Relaxed structures: ZrTi2PdO

In ZrTi2PdO, one O atom in 6 was replaced by C, N or Cl. All runs used one cell of 30 atoms, in which the atoms and the lattice relaxed.

ZrTi2PdO (I4/mcm), relaxed in PBEsol:
{"group": "I4/mcm", "cell": {"a": 5.606, "c": 9.114}, "sites": [["O", "4c", 0, 0, 0], ["Pd", "4b", 0, 0.5, 0.25], ["Ti", "8h", 0.1885, 0.3115, 0], ["Zr", "4a", 0, 0, 0.25]]}

ZrTi2PdO (I4/mcm), relaxed in HSE06:
{"group": "I4/mcm", "cell": {"a": 5.582, "c": 9.332}, "sites": [["O", "4c", 0, 0, 0], ["Pd", "4b", 0, 0.5, 0.25], ["Ti", "8h", 0.1788, 0.3212, 0], ["Zr", "4a", 0, 0, 0.25]]}

C substituting for O in ZrTi2PdO (I4/mcm), 1 in 6, relaxed in r2SCAN:
{"group": "I4/m", "cell": {"a": 5.649, "c": 27.775}, "sites": [["C", "2a", 0, 0, 0], ["O", "2b", 0, 0, 0.5], ["O", "4e", 0, 0, 0.1669], ["O", "4e", 0, 0, 0.3333], ["Pd", "4d", 0, 0.5, 0.25], ["Pd", "8g", 0, 0.5, 0.0836], ["Ti", "8h", 0.1812, 0.3175, 0], ["Ti", "16i", 0.1838, 0.3161, 0.3333], ["Zr", "4e", 0, 0, 0.0819], ["Zr", "4e", 0, 0, 0.2501], ["Zr", "4e", 0, 0, 0.4164]]}

C substituting for O in ZrTi2PdO (I4/mcm), 1 in 6, relaxed in PBEsol:
{"group": "I4/m", "cell": {"a": 5.625, "c": 27.356}, "sites": [["C", "2a", 0, 0, 0], ["O", "2b", 0, 0, 0.5], ["O", "4e", 0, 0, 0.1671], ["O", "4e", 0, 0, 0.3333], ["Pd", "4d", 0, 0.5, 0.25], ["Pd", "8g", 0, 0.5, 0.0839], ["Ti", "8h", 0.1842, 0.3147, 0], ["Ti", "16i", 0.1886, 0.3114, 0.3332], ["Zr", "4e", 0, 0, 0.0822], ["Zr", "4e", 0, 0, 0.2502], ["Zr", "4e", 0, 0, 0.4165]]}

C substituting for O in ZrTi2PdO (I4/mcm), 1 in 6, relaxed in HSE06:
{"group": "I4/m", "cell": {"a": 5.612, "c": 27.869}, "sites": [["C", "2a", 0, 0, 0], ["O", "2b", 0, 0, 0.5], ["O", "4e", 0, 0, 0.1666], ["O", "4e", 0, 0, 0.3334], ["Pd", "4d", 0, 0.5, 0.25], ["Pd", "8g", 0, 0.5, 0.0826], ["Ti", "8h", 0.1813, 0.3173, 0], ["Ti", "16i", 0.1785, 0.3213, 0.3335], ["Zr", "4e", 0, 0, 0.0815], ["Zr", "4e", 0, 0, 0.25], ["Zr", "4e", 0, 0, 0.4164]]}

N substituting for O in ZrTi2PdO (I4/mcm), 1 in 6, relaxed in r2SCAN:
{"group": "I4/m", "cell": {"a": 5.632, "c": 27.764}, "sites": [["N", "2a", 0, 0, 0], ["O", "2b", 0, 0, 0.5], ["O", "4e", 0, 0, 0.1666], ["O", "4e", 0, 0, 0.3334], ["Pd", "4d", 0, 0.5, 0.25], ["Pd", "8g", 0, 0.5, 0.0832], ["Ti", "8h", 0.1825, 0.3135, 0], ["Ti", "16i", 0.1838, 0.6838, 0.1666], ["Zr", "4e", 0, 0, 0.082], ["Zr", "4e", 0, 0, 0.25], ["Zr", "4e", 0, 0, 0.4167]]}

N substituting for O in ZrTi2PdO (I4/mcm), 1 in 6, relaxed in PBEsol:
{"group": "I4/m", "cell": {"a": 5.611, "c": 27.323}, "sites": [["N", "2a", 0, 0, 0], ["O", "2b", 0, 0, 0.5], ["O", "4e", 0, 0, 0.1667], ["O", "4e", 0, 0, 0.3334], ["Pd", "4d", 0, 0.5, 0.25], ["Pd", "8g", 0, 0.5, 0.0834], ["Ti", "8h", 0.1866, 0.3095, 0], ["Ti", "16i", 0.1885, 0.6886, 0.1666], ["Zr", "4e", 0, 0, 0.0821], ["Zr", "4e", 0, 0, 0.25], ["Zr", "4e", 0, 0, 0.4167]]}

N substituting for O in ZrTi2PdO (I4/mcm), 1 in 6, relaxed in HSE06:
{"group": "I4/m", "cell": {"a": 5.588, "c": 27.955}, "sites": [["N", "2a", 0, 0, 0], ["O", "2b", 0, 0, 0.5], ["O", "4e", 0, 0, 0.1665], ["O", "4e", 0, 0, 0.3334], ["Pd", "4d", 0, 0.5, 0.25], ["Pd", "8g", 0, 0.5, 0.0831], ["Ti", "8h", 0.179, 0.3171, 0], ["Ti", "16i", 0.1781, 0.6782, 0.1665], ["Zr", "4e", 0, 0, 0.0817], ["Zr", "4e", 0, 0, 0.25], ["Zr", "4e", 0, 0, 0.4167]]}

Cl substituting for O in ZrTi2PdO (I4/mcm), 1 in 6, relaxed in r2SCAN:
{"group": "I4/m", "cell": {"a": 5.691, "c": 28.064}, "sites": [["Cl", "2a", 0, 0, 0], ["O", "2b", 0, 0, 0.5], ["O", "4e", 0, 0, 0.1689], ["O", "4e", 0, 0, 0.3325], ["Pd", "4d", 0, 0.5, 0.25], ["Pd", "8g", 0, 0.5, 0.0868], ["Ti", "8h", 0.1516, 0.6844, 0.5], ["Ti", "16i", 0.1864, 0.3125, 0.3315], ["Zr", "4e", 0, 0, 0.0884], ["Zr", "4e", 0, 0, 0.2503], ["Zr", "4e", 0, 0, 0.415]]}

Cl substituting for O in ZrTi2PdO (I4/mcm), 1 in 6, relaxed in PBEsol:
{"group": "I4/m", "cell": {"a": 5.664, "c": 27.639}, "sites": [["Cl", "2a", 0, 0, 0], ["O", "2b", 0, 0, 0.5], ["O", "4e", 0, 0, 0.1691], ["O", "4e", 0, 0, 0.3327], ["Pd", "4d", 0, 0.5, 0.25], ["Pd", "8g", 0, 0.5, 0.0874], ["Ti", "8h", 0.1529, 0.685, 0.5], ["Ti", "16i", 0.1913, 0.3077, 0.3316], ["Zr", "4e", 0, 0, 0.0884], ["Zr", "4e", 0, 0, 0.2504], ["Zr", "4e", 0, 0, 0.4153]]}

Cl substituting for O in ZrTi2PdO (I4/mcm), 1 in 6, relaxed in HSE06:
{"group": "I4/m", "cell": {"a": 5.641, "c": 28.261}, "sites": [["Cl", "2a", 0, 0, 0], ["O", "2b", 0, 0, 0.5], ["O", "4e", 0, 0, 0.1685], ["O", "4e", 0, 0, 0.3325], ["Pd", "4d", 0, 0.5, 0.25], ["Pd", "8g", 0, 0.5, 0.0856], ["Ti", "8h", 0.1505, 0.6836, 0.5], ["Ti", "16i", 0.1779, 0.3212, 0.3317], ["Zr", "4e", 0, 0, 0.0879], ["Zr", "4e", 0, 0, 0.2501], ["Zr", "4e", 0, 0, 0.4147]]}
